Relaxed structures from a DFT study of AlF adsorbed on Mo(111)

They can include metastable forms and reference structures, such as a clean host or a free molecule. Learned potentials proposed many of the starting structures, and made any amorphous part.

A slab (AlFMo84), relaxed in rev-vdW-DF2 with the first 42 atoms held:
86
Lattice="11.7814 0 0 -5.8907 10.203 0 0 0 25" pbc="T T F"
Mo 9.257 0.486 6
Mo 1.683 1.943 6
Mo 5.891 3.401 6
Mo -1.683 4.859 6
Mo 2.525 6.316 6
Mo 6.732 7.774 6
Mo -0.841 9.231 6
Mo 6.732 0.972 6.909
Mo -0.841 2.429 6.909
Mo 3.366 3.887 6.909
Mo 7.574 5.344 6.909
Mo 0 6.802 6.909
Mo 4.208 8.26 6.909
Mo -3.366 9.717 6.909
Mo 0 0 7.818
Mo 4.208 1.458 7.818
Mo 8.415 2.915 7.818
Mo 0.842 4.373 7.818
Mo 5.049 5.83 7.818
Mo -2.525 7.288 7.818
Mo 1.683 8.745 7.818
Mo 9.257 0.486 8.727
Mo 1.683 1.943 8.727
Mo 5.891 3.401 8.727
Mo -1.683 4.859 8.727
Mo 2.525 6.316 8.727
Mo 6.732 7.774 8.727
Mo -0.841 9.231 8.727
Mo 6.732 0.972 9.636
Mo -0.841 2.429 9.636
Mo 3.366 3.887 9.636
Mo 7.574 5.344 9.636
Mo 0 6.802 9.636
Mo 4.208 8.26 9.636
Mo -3.366 9.717 9.636
Mo 0 0 10.545
Mo 4.208 1.458 10.545
Mo 8.415 2.915 10.545
Mo 0.842 4.373 10.545
Mo 5.049 5.83 10.545
Mo -2.525 7.288 10.545
Mo 1.683 8.745 10.545
Mo 9.258 0.486 11.466
Mo 1.679 1.945 11.467
Mo 5.888 3.401 11.455
Mo -1.68 4.86 11.468
Mo 2.524 6.322 11.468
Mo 6.735 7.774 11.469
Mo -0.842 9.225 11.469
Mo 6.734 0.955 12.387
Mo -0.841 2.428 12.401
Mo 3.352 3.885 12.386
Mo 7.578 5.346 12.393
Mo -0.005 6.798 12.404
Mo 4.205 8.255 12.401
Mo -3.366 9.709 12.395
Mo 4.192 1.443 13.27
Mo 8.416 2.914 13.284
Mo 0.851 4.374 13.293
Mo 5.043 5.835 13.286
Mo -2.54 7.276 13.303
Mo 1.671 8.759 13.292
Mo -5.889 10.2 13.287
Mo 5.874 3.38 14.151
Mo 9.264 0.486 14.289
Mo 1.698 1.943 14.288
Mo -1.679 4.851 14.297
Mo 2.516 6.335 14.291
Mo 6.72 7.761 14.3
Mo -0.862 9.242 14.291
Mo 6.717 0.994 15.037
Mo -0.817 2.429 15.022
Mo 3.389 3.882 15.036
Mo -0.007 6.805 15.022
Mo 4.195 8.283 15.025
Mo -3.369 9.714 15.023
Mo 7.559 5.322 15.068
Mo 0.001 -0.001 15.738
Mo 0.849 4.386 15.747
Mo 1.67 8.758 15.746
Mo 4.156 1.406 15.835
Mo 8.427 2.891 15.764
Mo 5.011 5.84 15.762
Mo -2.527 7.293 15.76
Al 5.901 3.415 16.789
F 4.904 2.266 17.759

A slab (AlFMo84), relaxed in rev-vdW-DF2 with the first 42 atoms held:
86
Lattice="11.7814 0 0 -5.8907 10.203 0 0 0 25" pbc="T T F"
Mo 9.257 0.486 6
Mo 1.683 1.943 6
Mo 5.891 3.401 6
Mo -1.683 4.859 6
Mo 2.525 6.316 6
Mo 6.732 7.774 6
Mo -0.841 9.231 6
Mo 6.732 0.972 6.909
Mo -0.841 2.429 6.909
Mo 3.366 3.887 6.909
Mo 7.574 5.344 6.909
Mo 0 6.802 6.909
Mo 4.208 8.26 6.909
Mo -3.366 9.717 6.909
Mo 0 0 7.818
Mo 4.208 1.458 7.818
Mo 8.415 2.915 7.818
Mo 0.842 4.373 7.818
Mo 5.049 5.83 7.818
Mo -2.525 7.288 7.818
Mo 1.683 8.745 7.818
Mo 9.257 0.486 8.727
Mo 1.683 1.943 8.727
Mo 5.891 3.401 8.727
Mo -1.683 4.859 8.727
Mo 2.525 6.316 8.727
Mo 6.732 7.774 8.727
Mo -0.841 9.231 8.727
Mo 6.732 0.972 9.636
Mo -0.841 2.429 9.636
Mo 3.366 3.887 9.636
Mo 7.574 5.344 9.636
Mo 0 6.802 9.636
Mo 4.208 8.26 9.636
Mo -3.366 9.717 9.636
Mo 0 0 10.545
Mo 4.208 1.458 10.545
Mo 8.415 2.915 10.545
Mo 0.842 4.373 10.545
Mo 5.049 5.83 10.545
Mo -2.525 7.288 10.545
Mo 1.683 8.745 10.545
Mo 9.255 0.486 11.465
Mo 1.688 1.944 11.466
Mo 5.889 3.407 11.466
Mo -1.683 4.859 11.466
Mo 2.522 6.313 11.468
Mo 6.732 7.774 11.465
Mo -0.841 9.233 11.465
Mo 6.717 0.973 12.39
Mo -0.834 2.434 12.389
Mo 3.364 3.883 12.403
Mo 7.568 5.342 12.398
Mo 0 6.795 12.396
Mo 4.211 8.242 12.39
Mo -3.365 9.715 12.397
Mo 4.222 1.46 13.295
Mo 8.407 2.925 13.292
Mo 0.829 4.354 13.295
Mo 5.033 5.845 13.296
Mo -2.529 7.287 13.278
Mo 1.672 8.738 13.29
Mo -5.886 10.201 13.288
Mo 9.251 0.482 14.181
Mo 1.693 1.938 14.296
Mo 5.879 3.414 14.298
Mo -1.685 4.858 14.296
Mo 2.512 6.305 14.299
Mo 6.724 7.768 14.299
Mo -0.85 9.239 14.295
Mo 3.36 3.883 15.027
Mo 7.558 5.368 15.02
Mo -0.02 6.78 15.014
Mo -3.345 9.713 15.018
Mo 6.761 0.967 15.058
Mo -0.866 2.396 15.058
Mo 4.188 8.29 15.058
Mo -2.532 7.288 15.735
Mo 4.211 1.463 15.755
Mo 8.385 2.973 15.756
Mo 0.831 4.362 15.753
Mo 5.027 5.832 15.755
Mo 1.631 8.695 15.759
Mo -5.839 10.187 15.756
Al 9.252 0.484 16.843
F 9.223 0.481 18.525
